Relaxed surfaces of RhPdIn2 (Fm-3m)

Miller indices refer to the conventional cell with roughly a = 6.5 Å. A slab's termination, or an adsorbate's site, needn't be the most stable one. Unless it was free, the lattice is the bulk crystal's, which may come from another functional.

A (110) slab (14 In, 7 Pd and 7 Rh atoms), relaxed in r2SCAN+rVV10:
28
Lattice="4.5563 0 0 0 6.4436 0 0 0 28.0089" pbc="T T F"
In 2.278 1.583 7.003
In 2.278 4.86 7.003
Rh 0 0 7.337
Pd 0 3.222 7.275
In 0 1.616 9.446
In 0 4.828 9.446
Pd 2.278 0 9.473
Rh 2.278 3.222 9.501
Rh 0 0 11.711
In 2.278 1.611 11.733
Pd 0 3.222 11.698
In 2.278 4.832 11.733
Pd 2.278 0 14.004
In 0 1.615 14.004
Rh 2.278 3.222 14.004
In 0 4.829 14.004
Rh 0 0 16.298
In 2.278 1.611 16.276
Pd 0 3.222 16.311
In 2.278 4.832 16.276
Pd 2.278 0 18.536
Rh 2.278 3.222 18.508
In 0 1.616 18.563
In 0 4.828 18.563
Rh 0 0 20.672
Pd 0 3.222 20.734
In 2.278 1.583 21.006
In 2.278 4.86 21.006

A (331) slab (28 In, 14 Pd and 14 Rh atoms), relaxed in r2SCAN+rVV10:
56
Lattice="9.1126 0 0 2.2782 9.9303 0 0 0 24.6878" pbc="T T F"
In 2.254 1.513 7.544
In 6.855 1.517 7.544
Pd 4.554 2.893 7.5
In 4.558 8.359 8.117
In 9.108 8.358 8.108
Rh 2.278 9.909 8.163
Rh 6.834 9.904 8.171
Pd 2.257 6.848 8.742
In 9.109 5.198 8.805
In 4.555 5.254 8.759
Pd 6.849 6.861 8.752
Rh 2.293 3.713 9.42
Rh 6.817 3.728 9.423
In 9.108 2.19 9.604
In 4.557 2.056 9.913
Pd 2.242 0.517 10.234
Pd 6.867 0.514 10.233
In 2.277 8.857 10.568
In 6.832 8.865 10.572
Rh 4.555 7.305 10.905
Rh 9.112 7.31 10.919
In 2.275 5.757 11.206
In 6.836 5.773 11.22
Pd 9.11 4.21 11.53
Pd 4.557 4.265 11.56
In 2.277 2.653 11.939
In 6.835 2.651 11.936
Rh 9.112 1.094 12.273
Rh 4.557 0.997 12.415
In 4.557 9.368 12.749
In 9.112 9.37 12.752
Pd 2.277 7.756 13.128
Pd 6.837 7.81 13.157
In 9.111 6.248 13.468
In 4.56 6.264 13.482
Rh 2.28 4.716 13.783
Rh 6.836 4.711 13.769
In 4.558 3.164 14.119
In 9.115 3.156 14.116
Pd 2.314 1.573 14.454
Pd 6.802 1.576 14.454
In 9.112 0.035 14.775
In 6.839 9.831 15.084
Rh 4.541 8.308 15.268
Rh 9.13 8.293 15.265
Pd 4.578 5.173 15.946
Pd 9.098 5.159 15.936
In 2.28 6.766 15.928
In 6.838 6.823 15.882
Rh 4.557 2.112 16.525
Rh 9.113 2.117 16.516
In 2.276 3.662 16.571
In 6.839 3.663 16.58
In 2.303 0.577 17.144
In 6.814 0.574 17.144
Pd 2.28 9.128 17.188

A (111) slab (16 In, 8 Pd and 8 Rh atoms), relaxed in r2SCAN+rVV10:
32
Lattice="4.5563 0 0 0 7.8918 0 0 0 29.2209" pbc="T T F"
Pd 0 2.659 7.527
In 2.278 1.278 7.949
In 0 5.304 8.025
Rh 0 0.026 9.099
Rh 2.278 3.941 9.102
In 2.278 6.583 9.767
In 0 2.642 10.076
Pd 2.278 1.273 10.899
Pd 0 5.314 10.874
In 2.278 3.962 11.806
In 0 7.886 11.837
Rh 2.278 6.568 12.707
Rh 0 2.638 12.783
In 2.278 1.303 13.675
In 0 5.273 13.698
Pd 0 0.004 14.645
Pd 2.278 3.942 14.576
In 0 2.643 15.546
In 2.278 6.565 15.523
Rh 2.278 1.308 16.438
Rh 0 5.27 16.513
In 2.278 3.952 17.384
In 0 7.876 17.415
Pd 0 2.673 18.322
Pd 2.278 6.524 18.347
In 2.278 1.304 19.145
In 0 5.255 19.453
Rh 0 0.005 20.119
Rh 2.278 3.92 20.122
In 2.278 6.534 21.196
In 0 2.668 21.272
Pd 2.278 1.286 21.694

A (211) slab (16 In, 8 Pd and 8 Rh atoms), relaxed in r2SCAN+rVV10:
32
Lattice="4.5563 0 0 0 11.1606 0 0 0 23.5471" pbc="T T F"
In 2.278 2.764 7.149
In 2.278 8.392 7.16
Pd 2.278 5.662 7.371
Rh 2.278 0.084 7.467
In 0 4.695 8.3
In 0 10.255 8.289
Pd 0 1.892 8.497
Rh 0 7.478 8.516
Rh 2.278 3.768 9.802
Pd 2.278 9.349 9.819
In 2.278 0.975 9.908
In 2.278 6.556 9.855
Pd 0 5.526 11.049
In 0 2.79 11.085
In 0 8.377 11.07
Rh 0 11.122 11.126
Rh 2.278 7.479 12.421
Pd 2.278 1.914 12.498
In 2.278 4.65 12.462
In 2.278 10.224 12.477
In 0 6.466 13.639
In 0 0.884 13.692
Rh 0 3.672 13.745
Pd 0 9.252 13.728
Rh 2.278 11.123 15.031
Pd 2.278 5.549 15.05
In 2.278 2.746 15.247
In 2.278 8.346 15.258
Rh 0 7.357 16.08
Pd 0 1.779 16.176
In 0 4.676 16.398
In 0 10.209 16.387
